Relaxed structures from a DFT study of an adlayer of NiCp on Ni-terminated δ-Ni2Si(100) (axes b < a < c)

They can include metastable forms and reference structures, such as a clean host or a free molecule. Learned potentials proposed many of the starting structures, and made any amorphous part.

A slab (C5H5Ni73Si36), relaxed in rev-vdW-DF2 with the first 48 atoms held:
119
Lattice="13.1821 0 0 -5.6624 11.904 0 0 0 27.5" pbc="T T F"
Ni -0.02 1.707 6
Ni 10.021 3.691 6
Ni 6.881 5.675 6
Ni 3.74 7.659 6
Ni 0.599 9.643 6
Ni -2.542 11.627 6
Ni 4.464 1.849 6.646
Ni 1.323 3.833 6.646
Ni -1.818 5.817 6.646
Ni 8.223 7.801 6.646
Ni 5.083 9.785 6.646
Ni 1.942 11.769 6.646
Si 8.826 1.8 6.872
Si 5.686 3.784 6.872
Si 2.545 5.768 6.872
Si -0.596 7.752 6.872
Si -3.737 9.736 6.872
Si 6.305 11.72 6.872
Si 2.235 1.8 7.232
Si -0.905 3.784 7.232
Si 9.136 5.768 7.232
Si 5.995 7.752 7.232
Si 2.854 9.736 7.232
Si -0.286 11.72 7.232
Ni 11.055 1.849 7.459
Ni 7.914 3.833 7.459
Ni 4.773 5.817 7.459
Ni 1.632 7.801 7.459
Ni -1.508 9.785 7.459
Ni -4.649 11.769 7.459
Ni 6.571 1.707 8.104
Ni 3.43 3.691 8.104
Ni 0.289 5.675 8.104
Ni -2.851 7.659 8.104
Ni 7.19 9.643 8.104
Ni 4.049 11.627 8.104
Ni 3.47 0.277 8.508
Ni 0.33 2.261 8.508
Ni 10.371 4.245 8.508
Ni 7.23 6.229 8.508
Ni 4.09 8.213 8.508
Ni 0.949 10.197 8.508
Ni 12.169 0.135 9.154
Ni 9.028 2.119 9.154
Ni 5.887 4.103 9.154
Ni 2.747 6.087 9.154
Ni -0.394 8.071 9.154
Ni -3.535 10.055 9.154
Si 8.419 8.111 9.214
Si 7.806 0.186 9.354
Si 4.669 2.174 9.367
Si 1.526 4.153 9.354
Si -1.599 6.135 9.362
Si 5.276 10.119 9.362
Si 1.183 0.149 9.786
Si 11.227 2.121 9.797
Si 8.085 4.108 9.8
Si 4.948 6.09 9.8
Si 1.804 8.074 9.797
Si -1.325 10.06 9.786
Ni 5.555 0.108 9.926
Ni 2.422 2.087 9.926
Ni -0.727 4.066 9.924
Ni 9.335 6.048 9.87
Ni 6.163 8.052 9.87
Ni 3.033 10.018 9.924
Ni 10.031 0.225 10.54
Ni 6.893 2.226 10.548
Ni 3.761 4.205 10.548
Ni 0.606 6.179 10.54
Ni -2.49 8.141 10.567
Ni 7.471 10.176 10.566
Ni 0.018 1.77 11.029
Ni 0.64 9.705 11.029
Ni -2.527 11.65 11.048
Ni 10.027 3.705 11.072
Ni 6.923 5.744 11.056
Ni 3.75 7.67 11.072
Ni 8.241 7.83 11.374
Ni 4.433 1.801 11.598
Ni 1.309 3.813 11.577
Ni -1.852 5.783 11.602
Ni 5.067 9.74 11.603
Ni 1.93 11.748 11.578
Si 9.122 5.728 12.148
Si 5.966 7.722 12.149
Si -3.747 9.718 12.07
Ni 11.06 1.767 12.22
Si -0.923 3.749 12.249
Ni 1.556 7.771 12.22
Ni -1.496 9.73 12.221
Si 2.831 9.705 12.249
Ni -4.704 11.757 12.22
Si 8.784 1.739 12.304
Si 2.21 1.779 12.255
Si 5.593 3.638 12.347
Ni 7.842 3.809 12.256
Si 2.508 5.703 12.304
Ni 4.782 5.742 12.256
Si -0.294 11.688 12.255
Si -0.716 7.623 12.383
Si 6.241 11.556 12.384
Ni 6.549 1.634 12.921
Ni 3.373 3.639 12.921
Ni 0.264 5.608 12.908
Ni 4 11.576 12.908
Ni -3.024 7.662 12.96
Ni 7.269 9.489 12.959
Ni 7.599 6.814 13.523
C 9.051 7.729 14.944
C 7.821 8.517 14.944
H -3.113 8.155 14.985
H 7.783 9.62 14.982
C 8.697 6.394 15.337
C 6.756 7.637 15.337
H 9.397 5.569 15.452
H 5.714 7.929 15.451
C 7.292 6.337 15.564
H 6.729 5.458 15.869

A slab (C5H5Ni73Si36), relaxed in rev-vdW-DF2 with the first 48 atoms held:
119
Lattice="13.1821 0 0 -5.6624 11.904 0 0 0 27.5" pbc="T T F"
Ni -0.02 1.707 6
Ni 10.021 3.691 6
Ni 6.881 5.675 6
Ni 3.74 7.659 6
Ni 0.599 9.643 6
Ni -2.542 11.627 6
Ni 4.464 1.849 6.646
Ni 1.323 3.833 6.646
Ni -1.818 5.817 6.646
Ni 8.223 7.801 6.646
Ni 5.083 9.785 6.646
Ni 1.942 11.769 6.646
Si 8.826 1.8 6.872
Si 5.686 3.784 6.872
Si 2.545 5.768 6.872
Si -0.596 7.752 6.872
Si -3.737 9.736 6.872
Si 6.305 11.72 6.872
Si 2.235 1.8 7.232
Si -0.905 3.784 7.232
Si 9.136 5.768 7.232
Si 5.995 7.752 7.232
Si 2.854 9.736 7.232
Si -0.286 11.72 7.232
Ni 11.055 1.849 7.459
Ni 7.914 3.833 7.459
Ni 4.773 5.817 7.459
Ni 1.632 7.801 7.459
Ni -1.508 9.785 7.459
Ni -4.649 11.769 7.459
Ni 6.571 1.707 8.104
Ni 3.43 3.691 8.104
Ni 0.289 5.675 8.104
Ni -2.851 7.659 8.104
Ni 7.19 9.643 8.104
Ni 4.049 11.627 8.104
Ni 3.47 0.277 8.508
Ni 0.33 2.261 8.508
Ni 10.371 4.245 8.508
Ni 7.23 6.229 8.508
Ni 4.09 8.213 8.508
Ni 0.949 10.197 8.508
Ni 12.169 0.135 9.154
Ni 9.028 2.119 9.154
Ni 5.887 4.103 9.154
Ni 2.747 6.087 9.154
Ni -0.394 8.071 9.154
Ni -3.535 10.055 9.154
Si 8.42 8.112 9.261
Si 7.805 0.187 9.357
Si 4.673 2.18 9.384
Si 1.527 4.152 9.357
Si -1.602 6.133 9.354
Si 5.275 10.116 9.354
Si 1.186 0.151 9.783
Si 11.234 2.128 9.791
Si 8.093 4.099 9.788
Si 4.937 6.093 9.788
Si 1.807 8.083 9.791
Si -1.325 10.064 9.783
Ni 5.557 0.116 9.934
Ni 2.428 2.092 9.934
Ni -0.723 4.072 9.93
Ni 9.335 6.049 9.887
Ni 6.164 8.052 9.887
Ni 3.037 10.024 9.93
Ni 10.036 0.234 10.536
Ni 0.611 6.187 10.536
Ni 6.912 2.225 10.556
Ni 3.752 4.222 10.556
Ni -2.496 8.139 10.587
Ni 7.471 10.17 10.587
Ni 6.905 5.714 10.932
Ni 0.025 1.774 11.034
Ni 0.641 9.713 11.034
Ni -2.503 11.688 11.047
Ni 10.04 3.728 11.062
Ni 3.765 7.692 11.062
Ni 8.207 7.774 11.441
Ni 4.471 1.86 11.626
Ni 1.314 3.824 11.587
Ni -1.836 5.81 11.605
Ni 5.084 9.766 11.605
Ni 1.937 11.758 11.587
Si -3.764 9.692 11.976
Ni 11.063 1.796 12.21
Si 9.162 5.737 12.194
Ni 1.581 7.786 12.21
Si 5.957 7.763 12.194
Ni -1.501 9.77 12.213
Ni -4.666 11.77 12.212
Si 2.236 1.803 12.265
Si 8.793 1.762 12.283
Si -0.917 3.772 12.261
Ni 7.854 3.839 12.253
Si 2.526 5.721 12.283
Ni 4.804 5.765 12.253
Si -0.689 7.658 12.332
Si 2.849 9.72 12.261
Si 6.261 11.595 12.332
Si -0.284 11.722 12.265
Si 5.63 3.696 12.517
Ni 6.577 1.658 12.939
Ni 3.384 3.675 12.939
Ni 0.28 5.637 12.903
Ni 4.019 11.602 12.903
Ni -2.987 7.711 13.017
Ni 7.295 9.543 13.017
Ni 7.252 6.263 13.3
C -3.514 8.704 14.846
C 8.42 9.493 14.846
C 7.853 7.216 14.967
C 9.32 7.337 14.958
C 7.334 8.593 14.958
H -2.549 9.13 15.121
H -4.792 10.548 15.121
H 9.983 6.538 15.291
H 6.328 8.85 15.291
H 7.382 6.471 15.628

A slab (C5H5Ni73Si36), relaxed in rev-vdW-DF2 with the first 48 atoms held:
119
Lattice="13.1821 0 0 -5.6624 11.904 0 0 0 27.5" pbc="T T F"
Ni -0.02 1.707 6
Ni 10.021 3.691 6
Ni 6.881 5.675 6
Ni 3.74 7.659 6
Ni 0.599 9.643 6
Ni -2.542 11.627 6
Ni 4.464 1.849 6.646
Ni 1.323 3.833 6.646
Ni -1.818 5.817 6.646
Ni 8.223 7.801 6.646
Ni 5.083 9.785 6.646
Ni 1.942 11.769 6.646
Si 8.826 1.8 6.872
Si 5.686 3.784 6.872
Si 2.545 5.768 6.872
Si -0.596 7.752 6.872
Si -3.737 9.736 6.872
Si 6.305 11.72 6.872
Si 2.235 1.8 7.232
Si -0.905 3.784 7.232
Si 9.136 5.768 7.232
Si 5.995 7.752 7.232
Si 2.854 9.736 7.232
Si -0.286 11.72 7.232
Ni 11.055 1.849 7.459
Ni 7.914 3.833 7.459
Ni 4.773 5.817 7.459
Ni 1.632 7.801 7.459
Ni -1.508 9.785 7.459
Ni -4.649 11.769 7.459
Ni 6.571 1.707 8.104
Ni 3.43 3.691 8.104
Ni 0.289 5.675 8.104
Ni -2.851 7.659 8.104
Ni 7.19 9.643 8.104
Ni 4.049 11.627 8.104
Ni 3.47 0.277 8.508
Ni 0.33 2.261 8.508
Ni 10.371 4.245 8.508
Ni 7.23 6.229 8.508
Ni 4.09 8.213 8.508
Ni 0.949 10.197 8.508
Ni 12.169 0.135 9.154
Ni 9.028 2.119 9.154
Ni 5.887 4.103 9.154
Ni 2.747 6.087 9.154
Ni -0.394 8.071 9.154
Ni -3.535 10.055 9.154
Si 7.8 0.175 9.218
Si 4.656 2.184 9.361
Si 1.524 4.154 9.353
Si -1.613 6.142 9.367
Si 8.427 8.121 9.353
Si 5.302 10.103 9.361
Si 1.184 0.138 9.797
Si 11.236 2.123 9.787
Si 8.083 4.115 9.787
Si 4.946 6.089 9.797
Si 1.804 8.075 9.799
Si -1.334 10.057 9.799
Ni 5.544 0.117 9.867
Ni 2.413 2.081 9.924
Ni -0.727 4.075 9.925
Ni 9.322 6.054 9.925
Ni 6.173 8.033 9.924
Ni 3.054 10.016 9.867
Ni 3.749 4.193 10.54
Ni 0.611 6.194 10.549
Ni -2.52 8.172 10.549
Ni 7.506 10.146 10.54
Ni 10.07 0.205 10.568
Ni 6.852 2.238 10.568
Ni 0.018 1.767 11.03
Ni 6.918 5.736 11.03
Ni 10.033 3.71 11.051
Ni 3.744 7.67 11.072
Ni 0.641 9.709 11.051
Ni -2.534 11.635 11.072
Ni 1.958 11.794 11.378
Ni 4.444 1.804 11.601
Ni 1.309 3.811 11.576
Ni -1.851 5.765 11.597
Ni 8.209 7.779 11.576
Ni 5.05 9.748 11.601
Si 8.812 1.776 12.084
Si 2.842 9.691 12.142
Si -0.322 11.69 12.142
Si 2.209 1.768 12.249
Ni 11.064 1.791 12.223
Ni 7.857 3.817 12.223
Ni 4.778 5.734 12.22
Si 5.978 7.715 12.249
Ni -4.727 11.738 12.22
Si -0.915 3.748 12.255
Si 2.501 5.707 12.303
Si 9.108 5.744 12.255
Si -0.691 7.601 12.345
Ni 1.557 7.777 12.258
Si -3.772 9.67 12.303
Ni -1.498 9.707 12.258
Si 5.62 3.617 12.385
Si 6.183 11.589 12.385
Ni 3.378 3.639 12.908
Ni 0.265 5.599 12.921
Ni -2.91 7.604 12.921
Ni 7.165 9.574 12.908
Ni 6.639 1.547 12.959
Ni 3.875 11.62 12.959
Ni 1.296 10.748 13.511
H 9.399 0.162 14.987
C 7.149 0.511 14.953
H 7.101 1.615 14.987
C 2.72 11.636 14.953
C 2.372 10.294 15.327
C 0.423 11.526 15.326
H 3.076 9.472 15.434
H -0.622 11.809 15.433
C 0.966 10.226 15.541
H 0.405 9.34 15.829

A slab (C5H5Ni73Si36), relaxed in rev-vdW-DF2 with the first 48 atoms held:
119
Lattice="13.1821 0 0 -5.6624 11.904 0 0 0 27.5" pbc="T T F"
Ni -0.02 1.707 6
Ni 10.021 3.691 6
Ni 6.881 5.675 6
Ni 3.74 7.659 6
Ni 0.599 9.643 6
Ni -2.542 11.627 6
Ni 4.464 1.849 6.646
Ni 1.323 3.833 6.646
Ni -1.818 5.817 6.646
Ni 8.223 7.801 6.646
Ni 5.083 9.785 6.646
Ni 1.942 11.769 6.646
Si 8.826 1.8 6.872
Si 5.686 3.784 6.872
Si 2.545 5.768 6.872
Si -0.596 7.752 6.872
Si -3.737 9.736 6.872
Si 6.305 11.72 6.872
Si 2.235 1.8 7.232
Si -0.905 3.784 7.232
Si 9.136 5.768 7.232
Si 5.995 7.752 7.232
Si 2.854 9.736 7.232
Si -0.286 11.72 7.232
Ni 11.055 1.849 7.459
Ni 7.914 3.833 7.459
Ni 4.773 5.817 7.459
Ni 1.632 7.801 7.459
Ni -1.508 9.785 7.459
Ni -4.649 11.769 7.459
Ni 6.571 1.707 8.104
Ni 3.43 3.691 8.104
Ni 0.289 5.675 8.104
Ni -2.851 7.659 8.104
Ni 7.19 9.643 8.104
Ni 4.049 11.627 8.104
Ni 3.47 0.277 8.508
Ni 0.33 2.261 8.508
Ni 10.371 4.245 8.508
Ni 7.23 6.229 8.508
Ni 4.09 8.213 8.508
Ni 0.949 10.197 8.508
Ni 12.169 0.135 9.154
Ni 9.028 2.119 9.154
Ni 5.887 4.103 9.154
Ni 2.747 6.087 9.154
Ni -0.394 8.071 9.154
Ni -3.535 10.055 9.154
Si 8.419 8.113 9.272
Si 7.806 0.187 9.359
Si 4.674 2.182 9.387
Si 1.527 4.152 9.355
Si -1.605 6.134 9.358
Si 5.278 10.113 9.361
Si 1.189 0.149 9.788
Si 11.234 2.126 9.795
Si 8.091 4.098 9.79
Si 4.937 6.091 9.788
Si 1.804 8.082 9.792
Si -1.327 10.064 9.786
Ni 5.557 0.116 9.932
Ni 2.429 2.091 9.931
Ni -0.722 4.071 9.925
Ni 9.332 6.047 9.89
Ni 6.162 8.049 9.897
Ni 3.037 10.023 9.928
Ni 10.036 0.228 10.538
Ni 3.739 4.219 10.548
Ni 0.607 6.186 10.537
Ni 6.915 2.215 10.552
Ni -2.51 8.143 10.588
Ni 7.48 10.164 10.561
Ni 6.901 5.708 10.949
Ni 0.029 1.773 11.033
Ni 0.642 9.717 11.028
Ni -2.495 11.702 11.047
Ni 10.046 3.731 11.059
Ni 3.76 7.697 11.054
Ni 8.201 7.773 11.452
Ni 4.482 1.878 11.631
Ni 1.313 3.816 11.586
Ni -1.844 5.803 11.603
Ni 5.088 9.758 11.607
Ni 1.934 11.751 11.59
Si -3.762 9.694 12.03
Ni 11.067 1.788 12.208
Ni 7.869 3.819 12.24
Ni 4.778 5.763 12.232
Si 9.14 5.754 12.207
Si 5.959 7.739 12.212
Ni 1.571 7.788 12.211
Ni -1.499 9.771 12.207
Ni -4.668 11.761 12.213
Si 8.797 1.746 12.273
Si 2.241 1.798 12.262
Si -0.92 3.768 12.254
Si 2.51 5.719 12.271
Si 2.852 9.714 12.257
Si -0.287 11.728 12.262
Si -0.702 7.657 12.352
Si 6.267 11.585 12.371
Si 5.649 3.724 12.567
Ni 6.579 1.663 12.936
Ni 3.386 3.677 12.935
Ni 0.274 5.633 12.899
Ni 4.02 11.593 12.906
Ni -2.983 7.69 13.011
Ni 7.28 9.509 12.976
Ni 7.187 6.149 13.323
C -3.844 8.516 14.834
C 7.886 8.762 14.795
C 9.575 7.13 14.981
C 7.261 7.447 15.031
H -3.119 9.305 15.04
C 8.268 6.457 15.108
H -2.673 6.683 15.323
H 7.492 9.632 15.339
H 6.234 7.338 15.386
H 8.15 5.466 15.549

A slab (C5H5Ni73Si36), relaxed in rev-vdW-DF2 with the first 48 atoms held:
119
Lattice="13.1821 0 0 -5.6624 11.904 0 0 0 27.5" pbc="T T F"
Ni -0.02 1.707 6
Ni 10.021 3.691 6
Ni 6.881 5.675 6
Ni 3.74 7.659 6
Ni 0.599 9.643 6
Ni -2.542 11.627 6
Ni 4.464 1.849 6.646
Ni 1.323 3.833 6.646
Ni -1.818 5.817 6.646
Ni 8.223 7.801 6.646
Ni 5.083 9.785 6.646
Ni 1.942 11.769 6.646
Si 8.826 1.8 6.872
Si 5.686 3.784 6.872
Si 2.545 5.768 6.872
Si -0.596 7.752 6.872
Si -3.737 9.736 6.872
Si 6.305 11.72 6.872
Si 2.235 1.8 7.232
Si -0.905 3.784 7.232
Si 9.136 5.768 7.232
Si 5.995 7.752 7.232
Si 2.854 9.736 7.232
Si -0.286 11.72 7.232
Ni 11.055 1.849 7.459
Ni 7.914 3.833 7.459
Ni 4.773 5.817 7.459
Ni 1.632 7.801 7.459
Ni -1.508 9.785 7.459
Ni -4.649 11.769 7.459
Ni 6.571 1.707 8.104
Ni 3.43 3.691 8.104
Ni 0.289 5.675 8.104
Ni -2.851 7.659 8.104
Ni 7.19 9.643 8.104
Ni 4.049 11.627 8.104
Ni 3.47 0.277 8.508
Ni 0.33 2.261 8.508
Ni 10.371 4.245 8.508
Ni 7.23 6.229 8.508
Ni 4.09 8.213 8.508
Ni 0.949 10.197 8.508
Ni 12.169 0.135 9.154
Ni 9.028 2.119 9.154
Ni 5.887 4.103 9.154
Ni 2.747 6.087 9.154
Ni -0.394 8.071 9.154
Ni -3.535 10.055 9.154
Si -1.622 6.127 9.215
Si 7.81 0.19 9.367
Si 4.667 2.169 9.354
Si 1.542 4.151 9.361
Si 8.416 8.136 9.361
Si 5.284 10.106 9.354
Si 1.186 0.138 9.797
Si 11.226 2.124 9.799
Si 8.089 4.106 9.799
Si 4.945 6.09 9.797
Si 1.816 8.076 9.786
Si -1.338 10.069 9.786
Ni 5.563 0.103 9.926
Ni 2.414 2.082 9.924
Ni -0.706 4.065 9.87
Ni 9.304 6.069 9.87
Ni 6.174 8.034 9.924
Ni 3.033 10.028 9.926
Ni 10.034 0.243 10.549
Ni 6.902 2.221 10.549
Ni 3.747 4.195 10.54
Ni 7.509 10.146 10.54
Ni 0.65 6.157 10.567
Ni -2.571 8.192 10.567
Ni 3.78 7.72 11.03
Ni 0.614 9.666 11.048
Ni -2.504 11.69 11.03
Ni -0.015 1.721 11.071
Ni 10.064 3.759 11.054
Ni 6.89 5.686 11.071
Ni -1.801 5.844 11.376
Ni 4.45 1.829 11.577
Ni 1.29 3.8 11.602
Ni 8.208 7.757 11.602
Ni 5.07 9.764 11.577
Ni 1.911 11.721 11.597
Si -0.918 3.744 12.148
Si 9.106 5.739 12.148
Si -0.607 7.733 12.07
Si 2.218 1.766 12.25
Ni 4.698 5.787 12.22
Ni 1.644 7.747 12.221
Si 5.972 7.721 12.249
Ni -1.563 9.772 12.221
Ni -4.644 11.689 12.22
Si 8.734 1.654 12.345
Ni 10.983 1.827 12.257
Si 5.65 3.719 12.303
Ni 7.924 3.759 12.257
Si 2.847 9.704 12.255
Si -0.312 11.699 12.255
Si 6.262 11.66 12.303
Si 2.426 5.64 12.381
Si -3.801 9.573 12.381
Ni 6.514 1.655 12.921
Ni 3.405 3.625 12.908
Ni 7.141 9.592 12.908
Ni 4.027 11.554 12.921
Ni 0.118 5.678 12.958
Ni -2.775 7.506 12.958
Ni 10.734 4.82 13.522
C -1.002 5.741 14.947
C -2.235 6.521 14.946
H 0.014 6.172 14.976
H -2.281 7.624 14.974
C -1.348 4.404 15.339
C 9.886 5.637 15.339
H -0.643 3.583 15.454
H 8.843 5.923 15.453
C 10.43 4.34 15.566
H 9.872 3.458 15.872

A slab (C10H10Ni74Si36), relaxed in rev-vdW-DF2 with the first 48 atoms held:
130
Lattice="13.1821 0 0 -5.6624 11.904 0 0 0 27.5" pbc="T T F"
Ni -0.02 1.707 6
Ni 10.021 3.691 6
Ni 6.881 5.675 6
Ni 3.74 7.659 6
Ni 0.599 9.643 6
Ni -2.542 11.627 6
Ni 4.464 1.849 6.646
Ni 1.323 3.833 6.646
Ni -1.818 5.817 6.646
Ni 8.223 7.801 6.646
Ni 5.083 9.785 6.646
Ni 1.942 11.769 6.646
Si 8.826 1.8 6.872
Si 5.686 3.784 6.872
Si 2.545 5.768 6.872
Si -0.596 7.752 6.872
Si -3.737 9.736 6.872
Si 6.305 11.72 6.872
Si 2.235 1.8 7.232
Si -0.905 3.784 7.232
Si 9.136 5.768 7.232
Si 5.995 7.752 7.232
Si 2.854 9.736 7.232
Si -0.286 11.72 7.232
Ni 11.055 1.849 7.459
Ni 7.914 3.833 7.459
Ni 4.773 5.817 7.459
Ni 1.632 7.801 7.459
Ni -1.508 9.785 7.459
Ni -4.649 11.769 7.459
Ni 6.571 1.707 8.104
Ni 3.43 3.691 8.104
Ni 0.289 5.675 8.104
Ni -2.851 7.659 8.104
Ni 7.19 9.643 8.104
Ni 4.049 11.627 8.104
Ni 3.47 0.277 8.508
Ni 0.33 2.261 8.508
Ni 10.371 4.245 8.508
Ni 7.23 6.229 8.508
Ni 4.09 8.213 8.508
Ni 0.949 10.197 8.508
Ni 12.169 0.135 9.154
Ni 9.028 2.119 9.154
Ni 5.887 4.103 9.154
Ni 2.747 6.087 9.154
Ni -0.394 8.071 9.154
Ni -3.535 10.055 9.154
Si 7.8 0.172 9.265
Si -1.621 6.13 9.274
Si 4.651 2.173 9.355
Si 1.538 4.151 9.361
Si 8.418 8.133 9.372
Si 5.296 10.095 9.364
Si 1.183 0.148 9.803
Si 11.252 2.13 9.766
Si 8.083 4.131 9.767
Si 4.955 6.096 9.796
Si 1.822 8.078 9.781
Si -1.342 10.073 9.786
Ni 5.56 0.114 9.895
Ni 2.411 2.088 9.939
Ni -0.706 4.068 9.897
Ni 9.308 6.07 9.904
Ni 6.181 8.035 9.945
Ni 3.046 10.03 9.903
Ni 3.752 4.205 10.539
Ni 7.514 10.152 10.543
Ni 10.102 0.235 10.566
Ni 6.864 2.274 10.565
Ni 0.64 6.16 10.585
Ni -2.566 8.185 10.565
Ni 10.041 3.721 10.971
Ni 3.801 7.736 11.034
Ni 0.618 9.681 11.047
Ni -2.5 11.707 11.037
Ni -0.053 1.742 11.097
Ni 6.923 5.668 11.083
Ni -1.824 5.802 11.462
Ni 1.915 11.732 11.48
Ni 4.499 1.834 11.602
Ni 1.306 3.814 11.607
Ni 8.219 7.781 11.621
Ni 5.055 9.821 11.616
Si 8.791 1.741 11.803
Si -0.615 7.723 12.018
Si -0.88 3.79 12.21
Ni 4.737 5.797 12.22
Si 9.116 5.782 12.214
Ni 1.655 7.785 12.204
Si 2.848 9.745 12.227
Ni -1.544 9.783 12.221
Ni -4.652 11.719 12.222
Si -0.288 11.707 12.212
Si 2.238 1.781 12.262
Si 5.684 3.716 12.298
Si 2.466 5.672 12.321
Si 5.979 7.753 12.268
Si 6.242 11.698 12.321
Ni 10.996 1.893 12.403
Ni 7.969 3.8 12.38
Si -3.789 9.608 12.383
Ni 3.434 3.647 12.897
Ni 7.148 9.63 12.912
Ni 6.647 1.624 12.973
Ni 0.194 5.738 13.008
Ni -2.745 7.546 12.99
Ni 3.937 11.681 12.976
Ni 10.393 4.265 13.375
Ni 9.029 2.177 13.994
C -0.59 6.684 14.824
C -2.046 6.91 14.821
H 6.458 0.763 14.871
H 3.103 11.225 14.934
C -0.331 5.304 14.995
H 0.13 7.486 14.986
C 8.693 0.402 15.113
C 7.461 1.181 15.054
C -2.646 5.595 15.088
C -1.621 4.622 15.155
H 0.614 4.873 15.329
H -2.442 7.789 15.347
H 9.511 5.474 15.44
H -1.705 3.62 15.571
C 7.734 2.449 15.674
C 9.68 1.212 15.767
H 7.012 3.253 15.795
H 10.703 0.906 15.973
C 9.086 2.46 16.112
H 9.575 3.281 16.628

A slab (C10H10Ni74Si36), relaxed in rev-vdW-DF2 with the first 48 atoms held:
130
Lattice="13.1821 0 0 -5.6624 11.904 0 0 0 27.5" pbc="T T F"
Ni -0.02 1.707 6
Ni 10.021 3.691 6
Ni 6.881 5.675 6
Ni 3.74 7.659 6
Ni 0.599 9.643 6
Ni -2.542 11.627 6
Ni 4.464 1.849 6.646
Ni 1.323 3.833 6.646
Ni -1.818 5.817 6.646
Ni 8.223 7.801 6.646
Ni 5.083 9.785 6.646
Ni 1.942 11.769 6.646
Si 8.826 1.8 6.872
Si 5.686 3.784 6.872
Si 2.545 5.768 6.872
Si -0.596 7.752 6.872
Si -3.737 9.736 6.872
Si 6.305 11.72 6.872
Si 2.235 1.8 7.232
Si -0.905 3.784 7.232
Si 9.136 5.768 7.232
Si 5.995 7.752 7.232
Si 2.854 9.736 7.232
Si -0.286 11.72 7.232
Ni 11.055 1.849 7.459
Ni 7.914 3.833 7.459
Ni 4.773 5.817 7.459
Ni 1.632 7.801 7.459
Ni -1.508 9.785 7.459
Ni -4.649 11.769 7.459
Ni 6.571 1.707 8.104
Ni 3.43 3.691 8.104
Ni 0.289 5.675 8.104
Ni -2.851 7.659 8.104
Ni 7.19 9.643 8.104
Ni 4.049 11.627 8.104
Ni 3.47 0.277 8.508
Ni 0.33 2.261 8.508
Ni 10.371 4.245 8.508
Ni 7.23 6.229 8.508
Ni 4.09 8.213 8.508
Ni 0.949 10.197 8.508
Ni 12.169 0.135 9.154
Ni 9.028 2.119 9.154
Ni 5.887 4.103 9.154
Ni 2.747 6.087 9.154
Ni -0.394 8.071 9.154
Ni -3.535 10.055 9.154
Si 7.799 0.179 9.28
Si 8.423 8.112 9.28
Si 4.664 2.187 9.389
Si 1.525 4.154 9.367
Si -1.599 6.144 9.389
Si 5.287 10.109 9.361
Si 1.182 0.148 9.79
Si 11.238 2.123 9.79
Si 8.091 4.104 9.786
Si 4.938 6.088 9.796
Si 1.806 8.066 9.796
Si -1.34 10.061 9.786
Ni 5.544 0.122 9.905
Ni 2.426 2.091 9.935
Ni -0.724 4.081 9.935
Ni 9.341 6.051 9.905
Ni 6.166 8.045 9.892
Ni 3.046 10.016 9.892
Ni 10.055 0.198 10.592
Ni 6.877 2.225 10.572
Ni 3.742 4.213 10.551
Ni 0.627 6.181 10.551
Ni -2.515 8.158 10.571
Ni 7.471 10.157 10.592
Ni 6.916 5.725 10.947
Ni 0.629 9.697 10.946
Ni 0.038 1.799 11.019
Ni 10.069 3.761 11.053
Ni 3.76 7.692 11.073
Ni -2.5 11.7 11.053
Ni 8.217 7.784 11.464
Ni 1.929 11.755 11.464
Ni 4.506 1.88 11.648
Ni 1.32 3.829 11.602
Ni -1.808 5.868 11.648
Ni 5.072 9.767 11.621
Si 8.821 1.784 12.026
Si -3.748 9.724 12.026
Ni 11.092 1.817 12.21
Ni 7.875 3.839 12.234
Ni 4.811 5.746 12.248
Si 9.165 5.751 12.219
Ni 1.553 7.804 12.247
Si 5.977 7.754 12.208
Si 2.864 9.72 12.208
Ni -1.486 9.753 12.234
Si -0.314 11.739 12.219
Ni -4.694 11.789 12.21
Si 2.256 1.803 12.267
Si -0.911 3.803 12.267
Si 2.53 5.743 12.265
Si 6.221 11.587 12.373
Si 5.668 3.672 12.592
Si -0.689 7.688 12.592
Ni 3.398 3.688 12.935
Ni 0.3 5.645 12.935
Ni 6.692 1.585 13.005
Ni -3.014 7.716 13.005
Ni 7.28 9.551 13.008
Ni 3.928 11.668 13.008
Ni 7.2 6.18 13.324
Ni 0.916 10.147 13.324
C 8.744 0.584 14.848
C 7.293 0.832 14.826
C 9.232 7.933 14.826
C 8.388 9.139 14.848
H 9.474 1.369 15.047
C 8.311 6.806 15.05
C 7.032 8.758 14.974
H -4.396 10.134 15.045
C 3.317 11.1 14.974
C 1.005 11.421 15.049
C 6.983 7.289 15.105
C 2.01 10.427 15.104
H 6.228 9.412 15.315
H 4.251 10.65 15.313
H 6.905 1.698 15.378
H 8.648 5.832 15.409
H -3 7.952 15.378
H -0.02 11.31 15.408
H 6.132 6.759 15.538
H 1.893 9.431 15.538
